Relaxed surfaces of Tb4NiLi (F-43m)

Miller indices refer to the conventional cell with roughly a = 13.5 Å. A slab's termination, or an adsorbate's site, needn't be the most stable one. Unless it was free, the lattice is the bulk crystal's, which may come from another functional.

A (111) slab (4 Li, 4 Ni and 16 Tb atoms), relaxed in RPBE with the first 11 atoms held:
24
Lattice="9.7421 0 0 -4.8711 8.4369 0 0 0 21.5878" pbc="T T F"
Tb 4.871 0.739 6.547
Tb 3.076 3.849 6.547
Tb 6.667 3.849 6.547
Li 0 5.625 7.023
Tb 0 2.142 7.797
Tb -3.016 7.366 7.797
Tb 3.016 7.366 7.797
Ni 2.789 1.61 8.113
Ni 6.953 1.61 8.113
Ni 4.871 5.217 8.113
Tb 4.871 2.812 9.47
Tb -1.819 4.575 9.701
Tb 1.819 4.575 9.701
Tb 0 7.725 9.701
Tb 1.796 1.037 10.66
Tb 7.946 1.037 10.66
Tb 4.871 6.363 10.66
Ni 0 0 12.487
Li 4.871 1.041 12.536
Tb 0 3.453 12.542
Li 3.337 3.698 12.536
Li 6.405 3.698 12.536
Tb -1.881 6.71 12.542
Tb 1.881 6.71 12.542

A (111) slab (4 Li, 4 Ni and 16 Tb atoms), relaxed in RPBE with the first 13 atoms held:
24
Lattice="9.7421 0 0 -4.8711 8.4369 0 0 0 21.5878" pbc="T T F"
Tb 0 3.453 6.543
Tb -1.881 6.71 6.543
Tb 1.881 6.71 6.543
Ni 0 0 6.61
Li 4.871 1.04 6.551
Li 3.336 3.699 6.551
Li 6.406 3.699 6.551
Tb 1.809 1.045 8.424
Tb 7.933 1.045 8.424
Tb 4.871 6.348 8.424
Tb -1.804 4.583 9.386
Tb 1.804 4.583 9.386
Tb 0 7.708 9.386
Tb 4.871 2.812 9.607
Ni 2.79 1.611 10.973
Ni 6.952 1.611 10.973
Ni 4.871 5.215 10.973
Tb 0 2.14 11.288
Tb -3.018 7.367 11.288
Tb 3.018 7.367 11.288
Li 0 5.625 12.066
Tb 4.871 0.737 12.538
Tb 3.074 3.85 12.538
Tb 6.668 3.85 12.538

A (111) slab with H added as an adsorbate (1 H, 4 Li, 4 Ni and 16 Tb atoms), relaxed in RPBE with the first 11 atoms held:
25
Lattice="9.7421 0 0 -4.8711 8.4369 0 0 0 21.5878" pbc="T T F"
Tb 4.871 0.739 6.547
Tb 3.076 3.849 6.547
Tb 6.667 3.849 6.547
Li 0 5.625 7.023
Tb 0 2.142 7.797
Tb -3.016 7.366 7.797
Tb 3.016 7.366 7.797
Ni 2.789 1.61 8.113
Ni 6.953 1.61 8.113
Ni 4.871 5.217 8.113
Tb 4.871 2.812 9.47
Tb -1.808 4.581 9.704
Tb 1.808 4.581 9.704
Tb 0 7.713 9.704
Tb 1.798 1.038 10.669
Tb 7.944 1.038 10.669
Tb 4.871 6.361 10.669
Ni 0 0 12.5
Li 4.871 1.04 12.509
Li 3.336 3.699 12.509
Li 6.406 3.699 12.509
Tb 0 3.552 12.583
Tb -1.795 6.661 12.583
Tb 1.795 6.661 12.583
H 0 5.625 13.588

A (111) slab with H added as an adsorbate (1 H, 4 Li, 4 Ni and 16 Tb atoms), relaxed in RPBE with the first 13 atoms held:
25
Lattice="9.7421 0 0 -4.8711 8.4369 0 0 0 21.5878" pbc="T T F"
Tb 0 3.453 6.543
Tb -1.881 6.71 6.543
Tb 1.881 6.71 6.543
Ni 0 0 6.61
Li 4.871 1.04 6.551
Li 3.336 3.699 6.551
Li 6.406 3.699 6.551
Tb 1.809 1.045 8.424
Tb 7.933 1.045 8.424
Tb 4.871 6.348 8.424
Tb -1.804 4.583 9.386
Tb 1.804 4.583 9.386
Tb 0 7.708 9.386
Tb 4.871 2.812 9.579
Ni 2.793 1.614 10.965
Ni 6.949 1.613 10.963
Ni 4.87 5.212 10.965
Tb 0 2.138 11.295
Tb -3.022 7.369 11.296
Tb 3.019 7.368 11.295
Li 0 5.625 12.087
Tb 4.87 0.781 12.541
Tb 3.111 3.828 12.542
Tb 6.63 3.829 12.541
H 4.873 2.811 13.71

A (111) slab with H added as an adsorbate (1 H, 4 Li, 4 Ni and 16 Tb atoms), relaxed in RPBE with the first 13 atoms held:
25
Lattice="9.7421 0 0 -4.8711 8.4369 0 0 0 21.5878" pbc="T T F"
Tb 0 3.453 6.543
Tb -1.881 6.71 6.543
Tb 1.881 6.71 6.543
Ni 0 0 6.61
Li 4.871 1.04 6.551
Li 3.336 3.699 6.551
Li 6.406 3.699 6.551
Tb 1.809 1.045 8.424
Tb 7.933 1.045 8.424
Tb 4.871 6.348 8.424
Tb -1.804 4.583 9.386
Tb 1.804 4.583 9.386
Tb 0 7.708 9.386
Tb 4.871 2.812 9.563
Ni 2.813 1.624 10.934
Ni 6.929 1.624 10.934
Ni 4.871 5.189 10.934
Tb 0 2.039 11.362
Tb -3.105 7.417 11.362
Tb 3.105 7.417 11.362
Li 0 5.625 12.09
H 0 0 12.313
Tb 4.871 0.741 12.501
Tb 3.077 3.848 12.501
Tb 6.665 3.848 12.501

A (111) slab with H added as an adsorbate (1 H, 4 Li, 4 Ni and 16 Tb atoms), relaxed in RPBE with the first 13 atoms held:
25
Lattice="9.7421 0 0 -4.8711 8.4369 0 0 0 21.5878" pbc="T T F"
Tb 0 3.453 6.543
Tb -1.881 6.71 6.543
Tb 1.881 6.71 6.543
Ni 0 0 6.61
Li 4.871 1.04 6.551
Li 3.336 3.699 6.551
Li 6.406 3.699 6.551
Tb 1.809 1.045 8.424
Tb 7.933 1.045 8.424
Tb 4.871 6.348 8.424
Tb -1.804 4.583 9.386
Tb 1.804 4.583 9.386
Tb 0 7.708 9.386
Tb 4.871 2.827 9.647
Ni 2.782 1.628 10.984
Ni 6.96 1.628 10.984
Ni 4.871 5.211 11.002
Tb -3.036 7.38 11.291
Tb 3.036 7.38 11.291
Tb 0 2.244 11.359
Li 0 5.477 12.202
Tb 4.871 0.766 12.528
Tb 2.996 3.857 12.572
Tb 6.746 3.857 12.572
H 0 3.752 13.057
